Relaxed structures from a DFT study of the Σ5 (210)[001] symmetric tilt grain boundary in C11b MoSi2

They can include metastable forms and reference structures, such as a clean host or a free molecule. Learned potentials proposed many of the starting structures, and made any amorphous part.

One form of the boundary (34 Mo and 68 Si atoms), relaxed in r2SCAN:
102
Lattice="7.8181 0 0 0 7.1594 0 0 0 24.6604" pbc="T T T"
Si 2.36 5.37 0.01
Mo 4.98 5.37 0.01
Si 7.6 5.37 0.01
Mo 1.071 0.359 0.721
Si 3.693 0.356 0.72
Si 6.268 0.356 0.723
Si 2.368 2.504 1.432
Mo 4.986 2.508 1.439
Si 7.598 2.511 1.432
Mo 1.083 4.646 2.163
Si 3.687 4.644 2.19
Si 6.27 4.65 2.19
Si 7.591 6.781 2.842
Si 2.374 6.781 2.87
Mo 4.973 6.785 2.851
Mo 1.074 1.767 3.544
Si 3.697 1.81 3.587
Si 6.269 1.797 3.596
Si 2.353 3.839 4.327
Mo 5.013 3.92 4.312
Si 7.595 3.879 4.321
Mo 1.058 6.136 4.952
Si 6.283 6.15 4.969
Si 3.68 6.187 5.028
Si 7.52 1.034 5.595
Si 2.425 1.108 5.591
Mo 4.958 1.017 5.655
Mo 2.861 4.597 6.695
Si 0.298 4.614 6.755
Si 5.393 4.687 6.76
Si 4.138 2.607 7.322
Si 1.535 2.57 7.381
Mo 6.76 2.556 7.398
Si 0.223 0.3 8.029
Mo 2.805 0.34 8.038
Si 5.465 0.259 8.023
Mo 6.744 5.347 8.807
Si 1.549 5.376 8.755
Si 4.121 5.39 8.763
Si 0.227 3.201 9.508
Mo 2.845 3.205 9.499
Si 5.444 3.201 9.48
Si 1.548 1.07 10.16
Si 4.131 1.064 10.16
Mo 6.735 1.066 10.187
Si 0.22 6.091 10.918
Mo 2.832 6.087 10.912
Si 5.45 6.083 10.919
Si 1.55 3.935 11.627
Si 4.125 3.935 11.631
Mo 6.747 3.939 11.629
Si 0.218 1.79 12.34
Mo 2.838 1.79 12.34
Si 5.458 1.79 12.34
Si 4.125 6.804 13.05
Si 1.55 6.804 13.053
Mo 6.747 6.8 13.051
Si 0.22 4.648 13.762
Mo 2.832 4.652 13.769
Si 5.45 4.656 13.762
Si 1.548 2.51 14.52
Si 4.131 2.516 14.52
Mo 6.735 2.514 14.493
Si 0.227 0.378 15.172
Mo 2.845 0.375 15.181
Si 5.444 0.379 15.2
Si 4.121 5.349 15.918
Si 1.549 5.363 15.926
Mo 6.744 5.392 15.874
Mo 2.805 3.24 16.642
Si 0.223 3.28 16.651
Si 5.465 3.321 16.657
Si 1.535 1.01 17.299
Mo 6.76 1.024 17.282
Si 4.138 0.973 17.358
Si 0.298 6.126 17.925
Si 5.393 6.052 17.921
Mo 2.861 6.142 17.985
Mo 4.958 2.563 19.025
Si 2.425 2.472 19.09
Si 7.52 2.546 19.085
Mo 1.058 4.604 19.728
Si 3.68 4.552 19.653
Si 6.283 4.589 19.711
Mo 5.013 6.819 20.368
Si 2.353 6.9 20.353
Si 7.595 6.86 20.359
Mo 1.074 1.812 21.137
Si 3.697 1.77 21.093
Si 6.269 1.783 21.085
Si 2.374 3.958 21.81
Mo 4.973 3.955 21.829
Si 7.591 3.958 21.838
Mo 1.083 6.093 22.517
Si 3.687 6.095 22.49
Si 6.27 6.09 22.49
Si 2.368 1.076 23.249
Mo 4.986 1.072 23.242
Si 7.598 1.068 23.248
Mo 1.071 3.22 23.959
Si 3.693 3.224 23.961
Si 6.268 3.224 23.958

One form of the boundary (66 Mo and 132 Si atoms), relaxed in r2SCAN:
198
Lattice="7.8181 0 0 0 14.3188 0 0 0 24.073" pbc="T T T"
Mo 1.01 1.805 0.609
Si 6.215 1.826 0.645
Mo 1.018 9.025 0.613
Si 3.638 9.028 0.606
Si 6.211 9.025 0.61
Si 3.626 1.821 0.666
Si 2.308 11.181 1.286
Mo 4.92 11.174 1.282
Si 7.545 11.187 1.265
Si 2.304 3.958 1.374
Mo 4.92 3.971 1.388
Si 7.55 3.954 1.38
Si 3.635 6.144 2.043
Si 6.224 6.133 2.039
Mo 1.026 6.155 2.048
Mo 1.01 13.312 2.023
Si 3.628 13.319 2.006
Si 6.195 13.317 2.023
Si 2.29 1.121 2.83
Mo 4.914 1.117 2.83
Si 7.529 1.114 2.798
Si 2.31 8.306 2.78
Mo 4.939 8.293 2.756
Si 7.549 8.301 2.78
Mo 0.975 3.242 3.42
Mo 1.015 10.463 3.439
Si 3.642 10.461 3.425
Si 6.223 10.458 3.437
Si 3.607 3.2 3.541
Si 6.223 3.217 3.524
Si 2.291 5.389 4.137
Mo 4.931 5.368 4.147
Si 7.557 5.417 4.137
Si 7.536 12.642 4.13
Si 2.316 12.621 4.166
Mo 4.911 12.618 4.188
Mo 1.01 0.416 4.946
Mo 1.057 7.518 4.872
Si 3.622 7.494 4.892
Si 6.218 7.471 4.868
Si 3.634 0.426 5.016
Si 6.227 0.386 5.102
Si 2.349 9.847 5.535
Mo 4.942 9.814 5.507
Si 7.565 9.901 5.604
Si 7.603 2.481 5.67
Mo 4.912 2.49 5.908
Si 3.503 4.565 6.045
Mo 1.019 4.548 6.15
Si 6.316 4.629 6.056
Si 6.255 11.952 6.148
Mo 1.026 11.97 6.235
Si 2.258 2.311 6.252
Si 3.556 11.908 6.346
Si 2.328 14.059 7.104
Si 4.234 8.213 7.218
Mo 6.792 8.217 7.159
Si 1.521 8.315 7.236
Mo 4.924 13.927 7.216
Si 7.483 13.756 7.312
Si 0.268 6.221 7.697
Mo 2.862 6.17 7.792
Si 5.469 6.176 7.764
Si 4.239 3.907 8.315
Si 1.562 3.739 8.386
Mo 6.783 3.865 8.355
Mo 6.744 11.061 8.434
Si 4.202 11.048 8.482
Si 1.644 11.059 8.45
Si 5.541 1.681 8.739
Mo 2.94 1.619 8.861
Si 0.272 1.716 9.056
Mo 2.874 8.907 9.24
Si 0.264 8.986 9.191
Si 5.498 8.962 9.181
Si 4.209 13.749 9.704
Si 1.613 13.842 9.73
Mo 6.833 13.924 9.741
Si 1.581 6.751 9.844
Si 4.186 6.747 9.878
Mo 6.801 6.728 9.871
Mo 2.893 4.541 10.449
Si 0.278 4.579 10.485
Si 5.519 4.57 10.482
Si 0.278 11.789 10.486
Si 5.51 11.78 10.532
Mo 2.883 11.749 10.601
Si 1.627 2.4 11.145
Si 4.196 2.395 11.098
Mo 6.807 2.434 11.163
Si 1.581 9.635 11.31
Si 4.187 9.635 11.307
Mo 6.792 9.628 11.293
Si 0.284 0.296 11.881
Mo 2.91 0.3 11.883
Si 5.514 0.292 11.854
Si 0.269 7.462 11.973
Mo 2.891 7.452 11.976
Si 5.51 7.46 11.973
Si 1.607 5.294 12.647
Si 4.18 5.291 12.643
Mo 6.8 5.294 12.65
Mo 6.808 12.514 12.646
Si 1.603 12.493 12.681
Si 4.192 12.497 12.702
Si 0.273 3.131 13.302
Mo 2.898 3.145 13.319
Si 5.51 3.138 13.322
Mo 2.898 10.348 13.425
Si 0.268 10.365 13.416
Si 5.514 10.361 13.411
Si 4.19 0.999 14.042
Si 1.624 1.002 14.059
Mo 6.808 1.007 14.059
Si 1.594 8.185 14.076
Si 4.184 8.175 14.08
Mo 6.792 8.163 14.084
Si 0.269 6.018 14.816
Mo 2.879 6.026 14.792
Si 5.508 6.013 14.817
Si 0.289 13.205 14.834
Mo 2.904 13.202 14.866
Si 5.528 13.198 14.867
Si 1.595 3.861 15.473
Si 4.176 3.858 15.462
Mo 6.803 3.856 15.475
Mo 6.843 11.076 15.456
Si 1.595 11.102 15.56
Si 4.211 11.119 15.578
Si 0.282 1.677 16.167
Mo 2.907 1.701 16.224
Si 5.503 1.698 16.202
Si 0.261 8.902 16.174
Si 5.528 8.93 16.174
Mo 2.887 8.951 16.183
Si 1.6 6.848 16.905
Si 4.196 6.825 16.928
Mo 6.761 6.801 16.909
Mo 6.808 13.902 16.982
Si 1.591 13.933 17.138
Si 4.184 13.893 17.053
Mo 2.876 4.505 17.544
Si 0.253 4.418 17.64
Si 5.469 4.472 17.572
Si 0.216 11.837 17.707
Mo 2.906 11.828 17.944
Si 1.502 9.689 18.092
Si 4.315 9.753 18.082
Si 1.563 2.366 18.184
Mo 6.799 9.771 18.186
Mo 6.792 2.349 18.271
Si 5.56 12.008 18.289
Si 4.262 2.411 18.382
Si 5.49 0.26 19.141
Mo 1.027 6.102 19.196
Mo 2.895 0.392 19.253
Si 0.336 0.563 19.348
Si 6.297 6.004 19.272
Si 3.584 6.106 19.254
Si 7.55 8.098 19.733
Si 2.349 8.143 19.801
Mo 4.956 8.149 19.828
Si 3.579 10.412 20.352
Mo 1.035 10.454 20.391
Si 6.256 10.58 20.423
Mo 1.074 3.257 20.471
Si 3.617 3.271 20.519
Si 6.174 3.26 20.487
Si 2.277 12.637 20.776
Mo 4.878 12.699 20.897
Si 7.546 12.603 21.093
Si 7.554 5.333 21.227
Si 2.32 5.357 21.218
Mo 4.944 5.412 21.276
Si 3.61 0.57 21.74
Mo 0.986 0.395 21.778
Si 6.205 0.476 21.767
Mo 1.017 7.591 21.907
Si 3.632 7.572 21.914
Si 6.237 7.568 21.881
Si 7.541 2.53 22.523
Si 2.299 9.749 22.519
Si 7.54 9.74 22.521
Mo 4.925 9.778 22.486
Si 2.308 2.539 22.569
Mo 4.935 2.569 22.638
Si 3.622 11.924 23.135
Mo 1.011 11.884 23.2
Si 6.191 11.919 23.182
Mo 1.026 4.691 23.33
Si 3.631 4.684 23.344
Si 6.237 4.684 23.346
Si 2.304 14.026 23.891
Mo 4.908 14.019 23.919
Si 7.534 14.022 23.918
Si 2.309 6.859 24.01
Mo 4.927 6.867 24.013
Si 7.549 6.856 24.01

One form of the boundary (36 Mo and 72 Si atoms), relaxed in r2SCAN:
108
Lattice="7.8181 0 0 0 7.1594 0 0 0 26.5489" pbc="T T T"
Si 0.746 5.719 0.021
Si 3.324 5.713 0.017
Si 4.649 0.726 0.65
Mo 2.031 0.731 0.654
Si 7.245 0.731 0.656
Si 0.74 2.882 1.409
Si 3.34 2.873 1.426
Mo 5.939 2.857 1.431
Mo 2.044 5.007 2.158
Si 4.651 4.966 2.217
Si 7.243 4.963 2.205
Mo 5.958 7.126 2.732
Si 0.728 0.046 2.803
Si 3.313 0.021 2.755
Si 4.645 2.023 3.535
Mo 2.024 2.147 3.452
Si 7.272 2.176 3.587
Mo 5.969 4.301 4.412
Si 0.759 4.312 4.487
Si 3.31 4.336 4.479
Si 7.201 6.504 4.838
Si 4.583 6.647 4.799
Mo 2.026 6.552 4.879
Si 1.379 1.894 5.845
Mo 3.909 2.251 5.904
Si 6.439 1.894 5.964
Mo 5.792 6.552 6.929
Si 0.617 6.504 6.97
Si 3.235 6.647 7.009
Si 4.508 4.336 7.329
Si 7.059 4.312 7.322
Mo 1.85 4.301 7.396
Si 0.546 2.176 8.222
Si 3.173 2.023 8.274
Mo 5.795 2.147 8.357
Si 7.09 0.046 9.005
Si 4.505 0.021 9.054
Mo 1.86 7.126 9.076
Si 0.575 4.963 9.604
Si 3.167 4.966 9.591
Mo 5.774 5.007 9.651
Mo 1.88 2.857 10.378
Si 4.478 2.873 10.383
Si 7.078 2.882 10.399
Si 0.573 0.731 11.153
Si 3.169 0.726 11.159
Mo 5.787 0.731 11.154
Mo 1.87 5.711 11.812
Si 4.494 5.713 11.792
Si 7.072 5.719 11.788
Si 0.585 3.58 12.541
Si 3.158 3.58 12.541
Mo 5.784 3.58 12.541
Mo 1.87 1.448 13.27
Si 4.494 1.446 13.291
Si 7.072 1.44 13.295
Si 0.573 6.429 13.93
Si 3.169 6.434 13.924
Mo 5.787 6.428 13.929
Mo 1.88 4.302 14.705
Si 4.478 4.286 14.7
Si 7.078 4.277 14.684
Mo 5.774 2.152 15.432
Si 0.575 2.196 15.479
Si 3.167 2.193 15.492
Mo 1.86 0.033 16.007
Si 4.505 7.138 16.029
Si 7.09 7.113 16.078
Mo 5.795 5.013 16.726
Si 3.173 5.136 16.809
Si 0.546 4.984 16.861
Mo 1.85 2.858 17.687
Si 4.508 2.824 17.754
Si 7.059 2.848 17.761
Si 3.235 0.512 18.074
Si 0.617 0.656 18.113
Mo 5.792 0.608 18.154
Si 6.439 5.265 19.119
Mo 3.909 4.909 19.179
Si 1.379 5.265 19.238
Mo 2.026 0.608 20.204
Si 7.201 0.656 20.245
Si 4.583 0.512 20.284
Si 0.759 2.848 20.596
Si 3.31 2.824 20.604
Mo 5.969 2.858 20.671
Si 7.272 4.984 21.496
Si 4.645 5.136 21.548
Mo 2.024 5.013 21.631
Si 0.728 7.113 22.28
Si 3.313 7.138 22.328
Mo 5.958 0.033 22.351
Mo 2.044 2.152 22.925
Si 4.651 2.193 22.866
Si 7.243 2.196 22.878
Si 0.74 4.277 23.674
Si 3.34 4.286 23.657
Mo 5.939 4.302 23.652
Mo 2.031 6.428 24.429
Si 4.649 6.434 24.433
Si 7.245 6.429 24.427
Si 0.746 1.44 25.062
Si 3.324 1.446 25.066
Mo 5.948 1.448 25.087
Mo 2.034 3.58 25.816
Si 4.66 3.58 25.816
Si 7.233 3.58 25.816
Mo 5.948 5.711 26.545

One form of the boundary (34 Mo and 68 Si atoms), relaxed in r2SCAN:
102
Lattice="7.8181 0 0 0 7.1594 0 0 0 25.0046" pbc="T T T"
Mo 0 5.37 0.022
Si 2.624 5.37 0.022
Si 5.194 5.37 0.022
Si 1.291 0.36 0.755
Mo 3.909 0.358 0.76
Si 6.527 0.36 0.755
Mo 0 2.496 1.423
Si 2.617 2.499 1.449
Si 5.201 2.499 1.449
Si 1.288 4.656 2.144
Si 6.53 4.656 2.144
Mo 3.909 4.648 2.171
Mo 0 6.792 2.885
Si 2.604 6.781 2.915
Si 5.214 6.781 2.915
Si 1.287 1.819 3.63
Si 6.531 1.819 3.63
Mo 3.909 1.763 3.653
Si 2.578 3.937 4.222
Si 5.24 3.937 4.222
Mo 0 3.98 4.162
Si 1.268 6.043 5.12
Mo 3.909 6.033 5.1
Si 6.55 6.043 5.12
Mo 0 1.071 5.638
Si 2.551 1.052 5.709
Si 5.267 1.052 5.709
Si 2.551 4.632 6.837
Si 5.267 4.632 6.837
Mo 0 4.651 6.909
Si 1.268 2.464 7.427
Mo 3.909 2.453 7.446
Si 6.55 2.464 7.427
Si 2.578 0.357 8.324
Si 5.24 0.357 8.324
Mo 0 0.4 8.384
Mo 3.909 5.343 8.894
Si 1.287 5.399 8.916
Si 6.531 5.399 8.916
Si 2.604 3.201 9.632
Si 5.214 3.201 9.632
Mo 0 3.213 9.662
Si 1.288 1.076 10.402
Mo 3.909 1.068 10.376
Si 6.53 1.076 10.402
Mo 0 6.076 11.124
Si 2.617 6.078 11.098
Si 5.201 6.078 11.098
Si 1.291 3.94 11.792
Mo 3.909 3.937 11.787
Si 6.527 3.94 11.792
Mo 0 1.79 12.524
Si 2.624 1.79 12.524
Si 5.194 1.79 12.524
Si 1.291 6.799 13.257
Mo 3.909 6.802 13.262
Si 6.527 6.799 13.257
Mo 0 4.663 13.925
Si 2.617 4.661 13.951
Si 5.201 4.661 13.951
Si 1.288 2.503 14.647
Si 6.53 2.503 14.647
Mo 3.909 2.512 14.673
Mo 0 0.367 15.387
Si 2.604 0.378 15.417
Si 5.214 0.378 15.417
Si 1.287 5.34 16.133
Si 6.531 5.34 16.133
Mo 3.909 5.396 16.155
Mo 0 3.179 16.665
Si 2.578 3.223 16.725
Si 5.24 3.223 16.725
Si 1.268 1.116 17.622
Mo 3.909 1.126 17.602
Si 6.55 1.116 17.622
Mo 0 6.088 18.14
Si 2.551 6.107 18.212
Si 5.267 6.107 18.212
Si 2.551 2.528 19.34
Si 5.267 2.528 19.34
Mo 0 2.508 19.411
Si 1.268 4.696 19.929
Mo 3.909 4.706 19.949
Si 6.55 4.696 19.929
Si 2.578 6.802 20.826
Si 5.24 6.802 20.826
Mo 0 6.759 20.886
Si 1.287 1.76 21.418
Mo 3.909 1.816 21.396
Si 6.531 1.76 21.418
Si 2.604 3.958 22.134
Si 5.214 3.958 22.134
Mo 0 3.947 22.164
Si 1.288 6.083 22.904
Mo 3.909 6.091 22.878
Si 6.53 6.083 22.904
Mo 0 1.084 23.626
Si 2.617 1.081 23.6
Si 5.201 1.081 23.6
Si 1.291 3.219 24.294
Mo 3.909 3.222 24.289
Si 6.527 3.219 24.294

The cleaved cell (34 Mo and 68 Si atoms), relaxed in r2SCAN:
102
Lattice="7.8181 0 0 0 7.1594 0 0 0 37.6604" pbc="T T F"
Si 0.262 4.542 6.954
Si 5.392 4.541 6.952
Mo 2.826 4.568 7.069
Si 1.553 2.502 7.744
Si 4.101 2.502 7.743
Mo 6.736 2.52 7.775
Si 0.184 0.366 8.382
Mo 2.827 0.367 8.439
Si 5.469 0.366 8.38
Si 1.521 5.375 9.017
Si 4.134 5.375 9.016
Mo 6.736 5.364 9.093
Si 0.213 3.221 9.801
Si 5.441 3.221 9.802
Mo 2.828 3.23 9.866
Si 1.542 1.075 10.498
Si 4.114 1.076 10.5
Mo 6.736 1.076 10.555
Si 0.211 6.092 11.221
Mo 2.828 6.09 11.231
Si 5.442 6.092 11.216
Si 1.533 3.949 11.952
Si 4.119 3.949 11.955
Mo 6.736 3.951 11.957
Si 0.212 1.798 12.665
Mo 2.828 1.8 12.685
Si 5.445 1.8 12.674
Si 1.54 6.81 13.367
Si 4.121 6.81 13.365
Mo 6.74 6.805 13.388
Si 0.211 4.658 14.084
Mo 2.823 4.662 14.099
Si 5.442 4.666 14.081
Si 1.538 2.52 14.847
Si 4.125 2.525 14.846
Mo 6.726 2.525 14.827
Si 0.219 0.385 15.493
Mo 2.837 0.386 15.51
Si 5.437 0.385 15.522
Si 1.541 5.375 16.249
Si 4.112 5.36 16.236
Mo 6.736 5.398 16.206
Mo 2.794 3.248 16.979
Si 0.215 3.286 16.973
Si 5.454 3.332 16.981
Si 1.526 1.015 17.62
Mo 6.75 1.03 17.615
Si 4.131 0.982 17.681
Si 5.381 6.047 18.242
Si 0.293 6.13 18.248
Mo 2.857 6.151 18.313
Mo 4.963 2.571 19.348
Si 2.439 2.468 19.419
Si 7.527 2.55 19.413
Mo 1.07 4.61 20.045
Si 3.689 4.562 19.979
Si 6.294 4.595 20.041
Mo 5.026 6.828 20.681
Si 2.366 6.911 20.679
Si 7.605 6.866 20.687
Si 3.708 1.781 21.424
Si 6.279 1.795 21.412
Mo 1.084 1.819 21.455
Si 2.383 3.964 22.138
Mo 4.983 3.965 22.15
Si 7.601 3.965 22.168
Mo 1.094 6.105 22.833
Si 3.695 6.105 22.815
Si 6.281 6.1 22.813
Si 2.378 1.086 23.58
Mo 4.997 1.082 23.562
Si 7.608 1.078 23.577
Mo 1.08 3.225 24.273
Si 3.699 3.23 24.295
Si 6.28 3.231 24.294
Si 2.375 5.379 24.987
Mo 4.991 5.379 24.976
Si 7.608 5.378 24.995
Mo 1.084 0.371 25.704
Si 3.701 0.369 25.705
Si 6.286 0.369 25.708
Si 2.377 2.512 26.444
Mo 4.992 2.51 26.429
Si 7.609 2.512 26.44
Mo 1.084 4.655 27.105
Si 3.706 4.656 27.161
Si 6.278 4.655 27.162
Mo 4.992 6.81 27.795
Si 2.379 6.801 27.859
Si 7.607 6.801 27.859
Mo 1.084 1.784 28.567
Si 3.686 1.795 28.645
Si 6.299 1.795 28.643
Mo 4.993 3.947 29.221
Si 2.351 3.946 29.281
Si 7.636 3.946 29.278
Mo 1.084 6.1 29.886
Si 3.719 6.082 29.917
Si 6.267 6.082 29.916
Mo 4.994 0.989 30.592
Si 2.428 0.961 30.708
Si 7.558 0.962 30.707
